Relaxed structures: Pnma Ca3SiO(100) on F-43m GaAs(110)

1 cell of Ca3SiO(100) on 3 of GaAs(110), with [001] along [1-1-2]; the film is strained by +4.4% and +4.0% in the plane and −1.5% along its normal. The learned potential PET-MAD placed the film on the substrate, for up to three pairs of terminations. DFT then relaxed up to 6 Å on each side of the interface, with the rest of the substrate held and the rest of the film rigid, and the same atoms of each slab alone.

The interface (36 As, 42 Ca, 36 Ga, 14 O and 14 Si atoms), relaxed in r2SCAN+rVV10:
142
Lattice="3.9949 5.6497 0 -7.9899 5.6497 0 0 0 60.48" pbc="T T F"
As -0.008 1.229 7.333
As -4.003 6.878 7.333
As -0.008 6.878 7.333
Ga -2.005 2.421 8.002
Ga -6 8.071 8.002
Ga -2.005 8.071 8.002
Ga -0.001 0.015 9.487
Ga -3.996 5.665 9.487
Ga -0.001 5.665 9.487
As -5.995 4.246 9.586
As -2 4.246 9.586
As 1.995 4.246 9.586
As -0.001 1.387 11.552
Ga -1.998 2.811 11.584
As -3.996 7.037 11.552
As -0.001 7.037 11.552
Ga -5.993 8.46 11.584
Ga -1.998 8.46 11.584
Ga 0 0 13.566
As -5.992 4.237 13.566
As -1.998 4.237 13.566
As 1.998 4.237 13.566
Ga -3.995 5.65 13.566
Ga 0 5.65 13.566
As 0 1.412 15.563
Ga -1.998 2.825 15.563
Ga 1.997 2.825 15.563
As -3.995 7.062 15.563
As 0 7.062 15.563
Ga -1.998 8.475 15.563
Ga 0 0 17.561
As -5.992 4.237 17.561
As -1.998 4.237 17.561
As 1.998 4.237 17.561
Ga -3.995 5.65 17.561
Ga 0 5.65 17.561
As 0 1.412 19.558
Ga -1.998 2.825 19.558
Ga 1.997 2.825 19.558
As -3.995 7.062 19.558
As 0 7.062 19.558
Ga -1.998 8.475 19.558
Ga 0 0 21.556
As -5.992 4.237 21.556
As -1.998 4.237 21.556
As 1.998 4.237 21.556
Ga -3.995 5.65 21.556
Ga 0 5.65 21.556
As 0 1.412 23.553
Ga -1.998 2.825 23.553
Ga 1.997 2.825 23.553
As -3.995 7.062 23.553
As 0 7.062 23.553
Ga -1.998 8.475 23.553
As -5.98 4.249 25.541
As -1.992 4.242 25.541
As 1.992 4.256 25.519
Ga -3.965 5.635 25.524
Ga -3.999 11.292 25.526
Ga -0.022 5.703 25.643
Ga -2.006 2.714 27.434
Ga -6.043 8.354 27.39
As -0.018 1.333 27.501
As -3.901 7.086 27.54
Ga -1.876 8.515 27.544
As 0.005 6.949 27.796
Ga -3.911 5.327 29.236
As 2.03 4.082 29.41
As -6.114 4.435 29.55
As -2.068 3.745 29.71
Ca -0.282 0.737 30.234
Ga 0.03 4.646 30.618
Ca -0.68 7.918 30.832
Ga -4.575 8.58 30.912
Ca -5.835 5.071 32.441
O 0.114 1.06 32.457
Ca -1.838 2.614 32.635
O -3.95 3.678 32.641
Si 0.177 5.454 32.796
Si -3.637 7.991 32.851
Ca 1.312 2.458 33.809
Ca -2.912 5.309 33.961
Ca 3.119 5.383 34.045
Ca -0.774 8.036 34.246
O 2.106 3.78 35.703
Si -5.923 5.17 35.699
Si -1.874 2.402 35.761
Ca -0.027 4.971 35.775
O -1.925 6.588 35.768
Ca -3.799 8.201 35.838
Ca 1.217 2.184 37.278
Ca -3.103 5.251 37.28
Ca 2.879 5.249 37.389
Ca -0.777 7.832 37.382
Si -3.913 8.009 38.944
O 0.083 0.943 38.965
Ca -1.758 2.59 38.969
O -3.913 3.769 38.964
Ca -6.07 4.947 38.963
Si 0.077 5.181 38.98
Ca 1.28 2.284 40.544
Ca -3.053 5.351 40.549
Ca -0.721 7.935 40.65
Ca 2.949 5.353 40.653
Si -1.915 2.359 42.247
O 2.079 3.769 42.231
Ca -0.077 4.947 42.228
Si -5.914 5.181 42.211
O -1.914 6.592 42.231
Ca -3.756 8.24 42.238
Ca 1.217 2.184 43.812
Ca -3.103 5.251 43.814
Ca 2.879 5.249 43.922
Ca -0.777 7.832 43.915
O 0.083 0.943 45.499
Ca -1.758 2.59 45.503
O -3.913 3.769 45.498
Ca -6.07 4.947 45.496
Si 0.077 5.181 45.514
Si -3.913 8.009 45.478
Ca 1.28 2.284 47.078
Ca -3.053 5.351 47.083
Ca 2.949 5.353 47.187
Ca -0.721 7.935 47.183
Si -1.943 2.332 48.733
O 2.068 3.757 48.737
Ca -0.052 4.996 48.746
Si -5.944 5.143 48.673
O -1.93 6.585 48.738
Ca -3.745 8.255 48.73
Ca 1.108 2.076 50.127
Ca -3.19 5.118 50.128
Ca 2.813 5.043 50.724
Ca -0.96 7.717 50.716
Ca -1.847 2.462 51.809
Si -4.036 7.849 51.848
Ca -6.038 5.007 51.922
Si -0.079 4.969 51.898
O 0.189 1.049 51.957
O -3.863 3.916 51.958
Ca 1.302 2.621 53.206
Ca -2.751 5.491 53.207

The strained slab of Pnma Ca3SiO(100) alone (42 Ca, 14 O and 14 Si atoms), relaxed in r2SCAN+rVV10:
70
Lattice="3.9949 5.6497 0 -7.9899 5.6497 0 0 0 35.84" pbc="T T F"
Ca 2.906 4.977 6.938
Ca -1.044 7.77 6.937
O 0.034 0.907 8.181
Ca -1.76 2.567 8.237
O -3.924 3.706 8.181
Ca -5.89 5.201 8.306
Si 0.27 5.438 8.282
Si -3.694 8.305 8.253
Ca 1.364 2.579 9.443
Ca -2.791 5.514 9.444
Ca 3.167 5.519 10.011
Ca -0.619 8.195 10.008
Si -1.813 2.491 11.443
O 2.151 3.867 11.406
Ca 0.006 5.059 11.419
Si -5.818 5.3 11.4
O -1.835 6.686 11.405
Ca -3.731 8.254 11.409
Ca 1.282 2.271 12.969
Ca -3.038 5.338 12.971
Ca 2.944 5.336 13.079
Ca -0.712 7.919 13.072
Si -3.848 8.095 14.635
O 0.148 1.029 14.656
Ca -1.693 2.677 14.66
O -3.848 3.856 14.655
Ca -6.004 5.034 14.654
Si 0.142 5.268 14.671
Ca 1.345 2.371 16.235
Ca -2.988 5.437 16.24
Ca 3.014 5.439 16.344
Ca -0.656 8.022 16.34
Si -1.85 2.445 17.938
O 2.144 3.856 17.922
Ca -0.011 5.034 17.919
Si -5.849 5.268 17.902
O -1.849 6.679 17.922
Ca -3.691 8.327 17.928
Ca 1.282 2.271 19.503
Ca -3.038 5.338 19.504
Ca 2.944 5.336 19.613
Ca -0.712 7.919 19.606
O 0.148 1.029 21.19
Ca -1.693 2.677 21.194
O -3.848 3.856 21.189
Ca -6.004 5.034 21.187
Si 0.142 5.268 21.204
Si -3.848 8.095 21.168
Ca 1.345 2.371 22.768
Ca -2.988 5.437 22.774
Ca 3.014 5.439 22.878
Ca -0.656 8.022 22.874
Si -1.878 2.419 24.424
O 2.134 3.844 24.428
Ca 0.013 5.082 24.437
Si -5.879 5.23 24.363
O -1.865 6.671 24.429
Ca -3.68 8.341 24.421
Ca 1.173 2.163 25.818
Ca -3.125 5.205 25.819
Ca 2.878 5.13 26.414
Ca -0.895 7.804 26.407
Ca -1.782 2.549 27.5
Si -3.971 7.936 27.539
O 0.254 1.136 27.648
O -3.798 4.003 27.649
Ca -5.973 5.094 27.613
Si -0.014 5.056 27.589
Ca 1.368 2.708 28.897
Ca -2.685 5.578 28.898

The interface (36 As, 42 Ca, 36 Ga, 14 O and 14 Si atoms), relaxed in r2SCAN+rVV10:
142
Lattice="3.9949 5.6497 0 -7.9899 5.6497 0 0 0 60.48" pbc="T T F"
As -0.008 1.229 7.292
As -4.003 6.878 7.292
As -0.008 6.878 7.292
Ga -2.005 2.421 7.961
Ga -6 8.071 7.961
Ga -2.005 8.071 7.961
Ga -0.001 0.015 9.445
Ga -3.996 5.665 9.445
Ga -0.001 5.665 9.445
As -5.995 4.246 9.545
As -2 4.246 9.545
As 1.995 4.246 9.545
As -0.001 1.387 11.511
Ga -1.998 2.811 11.543
As -3.996 7.037 11.511
As -0.001 7.037 11.511
Ga -5.993 8.46 11.543
Ga -1.998 8.46 11.543
Ga 0 0 13.524
As -5.992 4.237 13.524
As -1.998 4.237 13.524
As 1.998 4.237 13.524
Ga -3.995 5.65 13.524
Ga 0 5.65 13.524
As 0 1.412 15.522
Ga -1.998 2.825 15.522
Ga 1.997 2.825 15.522
As -3.995 7.062 15.522
As 0 7.062 15.522
Ga -1.998 8.475 15.522
Ga 0 0 17.519
As -5.992 4.237 17.519
As -1.998 4.237 17.519
As 1.998 4.237 17.519
Ga -3.995 5.65 17.519
Ga 0 5.65 17.519
As 0 1.412 19.517
Ga -1.998 2.825 19.517
Ga 1.997 2.825 19.517
As -3.995 7.062 19.517
As 0 7.062 19.517
Ga -1.998 8.475 19.517
Ga 0 0 21.514
As -5.992 4.237 21.514
As -1.998 4.237 21.514
As 1.998 4.237 21.514
Ga -3.995 5.65 21.514
Ga 0 5.65 21.514
As 0 1.412 23.512
Ga -1.998 2.825 23.512
Ga 1.997 2.825 23.512
As -3.995 7.062 23.512
As 0 7.062 23.512
Ga -1.998 8.475 23.512
As -5.99 4.241 25.5
As 2.01 4.249 25.501
As -2.003 4.255 25.48
Ga -7.961 5.638 25.485
Ga -0.003 5.641 25.484
Ga -4.019 5.699 25.597
Ga -2.048 2.704 27.353
Ga -2.01 8.36 27.391
As 0.094 1.438 27.502
As -0.02 6.982 27.458
Ga -5.872 8.515 27.502
As -3.993 6.944 27.745
Ga -3.917 10.977 29.195
As -1.973 4.087 29.379
As 1.886 4.418 29.521
As -2.082 9.383 29.666
Ca -0.253 6.374 30.191
Ga -3.983 4.612 30.584
Ca -4.669 7.883 30.758
Ga -0.702 2.888 30.937
Ca 2.138 5.015 32.404
O 0.078 6.642 32.43
Ca -1.842 8.257 32.594
O -3.98 9.265 32.609
Si 0.302 2.248 32.819
Si -3.889 5.364 32.779
Ca -2.753 2.307 33.905
Ca -0.96 5.272 33.931
Ca -6.99 5.214 34.033
Ca -4.816 7.927 34.157
O -1.892 3.751 35.691
Si 2.06 5.146 35.694
Si -1.882 8.023 35.72
Ca 0.195 2.53 35.82
Ca -4.041 4.937 35.763
O -5.934 6.573 35.76
Ca -1.058 5.305 37.268
Ca -4.717 7.903 37.266
Ca -2.717 2.251 37.369
Ca -7.053 5.315 37.377
Si -3.928 5.149 38.932
Si 0.068 2.33 38.968
Ca 1.899 4.924 38.957
O 0.069 6.562 38.952
Ca -1.76 8.203 38.951
O -3.924 9.386 38.953
Ca -1.136 5.225 40.537
Ca -4.79 7.811 40.532
Ca -2.795 2.164 40.637
Ca -7.126 5.215 40.641
Ca 0.237 2.553 42.216
O -1.926 3.737 42.219
Ca -4.094 4.924 42.225
Si 2.065 5.149 42.235
O -5.923 6.563 42.219
Si -1.929 7.978 42.199
Ca -1.058 5.305 43.802
Ca -4.717 7.903 43.8
Ca -2.717 2.251 43.903
Ca -7.053 5.315 43.91
Si 0.068 2.33 45.501
Ca 1.899 4.924 45.491
Si -3.928 5.149 45.465
O 0.069 6.562 45.486
Ca -1.76 8.203 45.484
O -3.924 9.386 45.487
Ca -1.136 5.225 47.071
Ca -4.79 7.811 47.066
Ca -2.795 2.164 47.171
Ca -7.126 5.215 47.175
Ca 0.244 2.576 48.707
O -1.947 3.72 48.724
Ca -4.072 4.953 48.745
Si 2.031 5.109 48.709
O -5.943 6.545 48.723
Si -1.959 7.944 48.715
Ca -2.846 2.074 50.184
Ca -7.188 5.15 50.187
Ca -1.166 5.07 50.641
Ca -4.923 7.734 50.636
Si -0.03 2.203 51.834
Ca -1.843 8.104 51.817
Si -4.071 4.963 51.88
Ca 1.928 4.963 51.966
O 0.2 6.701 51.978
O -3.852 9.567 51.98
Ca -2.68 2.63 53.222
Ca -6.732 5.497 53.224

The strained slab of Pnma Ca3SiO(100) alone (42 Ca, 14 O and 14 Si atoms), relaxed in r2SCAN+rVV10:
70
Lattice="3.9949 5.6497 0 -7.9899 5.6497 0 0 0 35.84" pbc="T T F"
Ca -1.144 4.903 6.91
Ca -5.101 7.697 6.91
O -0.011 6.5 8.143
O -3.972 9.298 8.143
Ca -1.78 8.198 8.178
Si 0.255 2.601 8.251
Ca 2.065 5.159 8.27
Si -3.776 5.375 8.269
Ca -2.684 2.5 9.495
Ca -6.852 5.444 9.5
Ca -0.897 5.464 9.944
Ca -4.652 8.117 9.942
Ca 0.245 2.581 11.397
O -1.86 3.848 11.406
Ca -4.022 5.026 11.424
Si 2.155 5.287 11.392
O -5.851 6.672 11.407
Si -1.836 8.117 11.4
Ca -1.008 5.393 12.968
Ca -4.667 7.991 12.966
Ca -2.667 2.339 13.07
Ca -7.003 5.403 13.077
Si -3.878 5.237 14.632
Si 0.118 2.418 14.668
Ca 1.949 5.012 14.658
O 0.119 6.65 14.653
Ca -1.71 8.291 14.651
O -3.874 9.474 14.654
Ca -1.086 5.312 16.238
Ca -4.74 7.899 16.232
Ca -2.745 2.252 16.338
Ca -7.077 5.303 16.342
Ca 0.287 2.64 17.917
O -1.877 3.825 17.92
Ca -4.044 5.011 17.926
Si 2.115 5.236 17.935
O -5.873 6.651 17.92
Si -1.879 8.066 17.899
Ca -1.008 5.393 19.502
Ca -4.667 7.991 19.5
Ca -2.667 2.339 19.604
Ca -7.003 5.403 19.611
Si 0.118 2.418 21.202
Ca 1.949 5.012 21.192
Si -3.878 5.237 21.166
O 0.119 6.65 21.187
Ca -1.71 8.291 21.185
O -3.874 9.474 21.187
Ca -1.086 5.312 22.772
Ca -4.74 7.899 22.766
Ca -2.745 2.252 22.872
Ca -7.077 5.303 22.875
Ca 0.294 2.664 24.407
O -1.897 3.808 24.424
Ca -4.022 5.041 24.445
Si 2.081 5.197 24.41
O -5.894 6.633 24.423
Si -1.91 8.031 24.416
Ca -2.796 2.162 25.884
Ca -7.139 5.238 25.888
Ca -1.116 5.158 26.341
Ca -4.874 7.822 26.337
Si 0.02 2.291 27.535
Ca -1.794 8.191 27.518
Si -4.021 5.051 27.581
Ca 1.978 5.051 27.667
O 0.249 6.789 27.679
O -3.803 9.655 27.68
Ca -2.631 2.718 28.923
Ca -6.682 5.585 28.924

The interface (36 As, 42 Ca, 36 Ga, 14 O and 14 Si atoms), relaxed in r2SCAN+rVV10:
142
Lattice="3.9949 5.6497 0 -7.9899 5.6497 0 0 0 60.48" pbc="T T F"
As -0.008 1.229 7.425
As -4.003 6.878 7.425
As -0.008 6.878 7.425
Ga -2.005 2.421 8.094
Ga -6 8.071 8.094
Ga -2.005 8.071 8.094
Ga -0.001 0.015 9.579
Ga -3.996 5.665 9.579
Ga -0.001 5.665 9.579
As -5.995 4.246 9.679
As -2 4.246 9.679
As 1.995 4.246 9.679
As -0.001 1.387 11.644
As -3.996 7.037 11.644
As -0.001 7.037 11.644
Ga -1.998 2.811 11.676
Ga -5.993 8.46 11.676
Ga -1.998 8.46 11.676
Ga 0 0 13.658
As -5.992 4.237 13.658
As -1.998 4.237 13.658
As 1.998 4.237 13.658
Ga -3.995 5.65 13.658
Ga 0 5.65 13.658
As 0 1.412 15.655
Ga -1.998 2.825 15.655
Ga 1.997 2.825 15.655
As -3.995 7.062 15.655
As 0 7.062 15.655
Ga -1.998 8.475 15.655
Ga 0 0 17.653
As -5.992 4.237 17.653
As -1.998 4.237 17.653
As 1.998 4.237 17.653
Ga -3.995 5.65 17.653
Ga 0 5.65 17.653
As 0 1.412 19.65
Ga -1.998 2.825 19.65
Ga 1.997 2.825 19.65
As -3.995 7.062 19.65
As 0 7.062 19.65
Ga -1.998 8.475 19.65
Ga 0 0 21.648
As -5.992 4.237 21.648
As -1.998 4.237 21.648
As 1.998 4.237 21.648
Ga -3.995 5.65 21.648
Ga 0 5.65 21.648
As 0 1.412 23.645
Ga -1.998 2.825 23.645
Ga 1.997 2.825 23.645
As -3.995 7.062 23.645
As 0 7.062 23.645
Ga -1.998 8.475 23.645
As -2.004 4.245 25.601
As 1.984 4.229 25.65
As -5.978 4.274 25.6
Ga 3.989 5.643 25.622
Ga -3.972 5.685 25.692
Ga -0.023 5.668 25.669
Ga -2.153 2.817 27.545
Ga -1.891 8.439 27.498
As -0.025 1.508 27.616
As -0.004 6.899 27.744
Ga -5.879 8.466 27.654
As -3.903 7.012 27.779
Ga -4.095 10.816 28.954
As -1.98 9.869 29.569
As -2.373 3.745 29.747
As 2.066 4.001 29.863
Ga -3.91 5.649 30.008
Ca -1.101 7.188 30.489
Ga -0.252 4.195 30.687
Ca -6.509 7.009 31.03
Ca 2.06 6.642 32.052
Si -3.813 6.571 32.349
O -7.803 5.54 32.41
O -0.051 7.877 32.383
Ca -1.888 9.641 32.512
Si 0.093 3.632 32.867
Ca -4.934 9.391 33.663
Ca -2.87 3.654 33.83
Ca -0.994 6.536 33.878
Ca -7.201 6.648 34.21
O -1.947 5.211 35.62
Ca -4.055 6.448 35.56
Si 2 6.614 35.617
O -5.91 8.041 35.632
Si -1.959 9.474 35.587
Ca 0.22 4.023 35.748
Ca -1.071 6.786 37.159
Ca -4.73 9.384 37.157
Ca -2.73 3.732 37.261
Ca -7.065 6.796 37.268
Ca 1.886 6.405 38.849
Si -3.941 6.63 38.823
O 0.056 8.043 38.844
Ca -1.773 9.684 38.842
O -3.937 10.867 38.845
Si 0.055 3.811 38.859
Ca -1.148 6.706 40.429
Ca -4.803 9.292 40.423
Ca -2.808 3.645 40.529
Ca -7.139 6.696 40.533
Ca 0.224 4.034 42.108
O -1.939 5.218 42.111
Ca -4.106 6.405 42.117
Si 2.052 6.629 42.126
O -5.936 8.044 42.111
Si -1.942 9.459 42.09
Ca -1.071 6.786 43.693
Ca -4.73 9.384 43.691
Ca -2.73 3.732 43.795
Ca -7.065 6.796 43.802
Si 0.055 3.811 45.393
Ca 1.886 6.405 45.383
Si -3.941 6.63 45.357
O 0.056 8.043 45.378
Ca -1.773 9.684 45.376
O -3.937 10.867 45.378
Ca -1.148 6.706 46.963
Ca -4.803 9.292 46.957
Ca -2.808 3.645 47.063
Ca -7.139 6.696 47.067
Ca 0.221 4.045 48.612
O -1.948 5.22 48.603
Ca -4.119 6.4 48.625
Si 2.079 6.619 48.64
O -5.943 8.043 48.604
Si -1.905 9.424 48.609
Ca -4.7 9.457 50.034
Ca -2.808 3.621 50.092
Ca -1.157 6.661 50.472
Ca -7.011 6.859 50.549
Si 0.036 3.908 51.763
Ca 1.904 6.5 51.832
Si -4.02 6.638 51.76
Ca -1.842 9.639 51.817
O -3.763 2.697 51.913
O -4.139 10.636 51.889
Ca -2.612 4.309 53.103
Ca -5.262 9.011 53.074

The strained slab of Pnma Ca3SiO(100) alone (42 Ca, 14 O and 14 Si atoms), relaxed in r2SCAN+rVV10:
70
Lattice="3.9949 5.6497 0 -7.9899 5.6497 0 0 0 35.84" pbc="T T F"
Ca -1.273 6.162 6.919
Ca -6.6 7.122 6.945
O -7.712 5.487 8.133
O -0.103 7.769 8.11
Ca 1.989 6.506 8.199
Si -3.923 6.567 8.249
Ca -1.793 9.595 8.184
Si 0.133 3.846 8.256
Ca -4.848 9.285 9.483
Ca -2.736 3.803 9.556
Ca -1.002 6.819 9.925
Ca -7.114 6.622 9.981
Ca 0.244 4.03 11.401
O -1.911 5.239 11.418
Ca -4.057 6.442 11.412
Si 2.05 6.68 11.398
O -5.902 8.071 11.417
Si -1.933 9.489 11.372
Ca -1.047 6.809 12.969
Ca -4.706 9.408 12.967
Ca -2.706 3.756 13.071
Ca -7.042 6.819 13.078
Si -3.917 6.653 14.633
Si 0.079 3.834 14.669
Ca 1.91 6.428 14.659
O 0.08 8.067 14.654
Ca -1.749 9.707 14.652
O -3.913 10.891 14.654
Ca -1.125 6.729 16.239
Ca -4.779 9.316 16.233
Ca -2.784 3.669 16.339
Ca -7.116 6.719 16.342
Ca 0.248 4.057 17.918
O -1.915 5.241 17.921
Ca -4.083 6.428 17.927
Si 2.076 6.653 17.936
O -5.912 8.067 17.92
Si -1.918 9.482 17.9
Ca -1.047 6.809 19.503
Ca -4.706 9.408 19.501
Ca -2.706 3.756 19.604
Ca -7.042 6.819 19.612
Si 0.079 3.834 21.203
Ca 1.91 6.428 21.192
Si -3.917 6.653 21.167
O 0.08 8.067 21.187
Ca -1.749 9.707 21.186
O -3.913 10.891 21.188
Ca -1.125 6.729 22.772
Ca -4.779 9.316 22.767
Ca -2.784 3.669 22.872
Ca -7.116 6.719 22.876
Ca 0.245 4.068 24.422
O -1.924 5.243 24.412
Ca -4.096 6.424 24.434
Si 2.102 6.643 24.45
O -5.92 8.066 24.414
Si -1.881 9.447 24.419
Ca -4.676 9.48 25.844
Ca -2.785 3.645 25.902
Ca -1.133 6.684 26.282
Ca -6.987 6.883 26.359
Si 0.06 3.931 27.573
Ca 1.927 6.523 27.642
Si -3.996 6.661 27.57
Ca -1.819 9.662 27.627
O -3.74 2.72 27.723
O -4.115 10.659 27.699
Ca -2.588 4.332 28.912
Ca -5.238 9.034 28.883
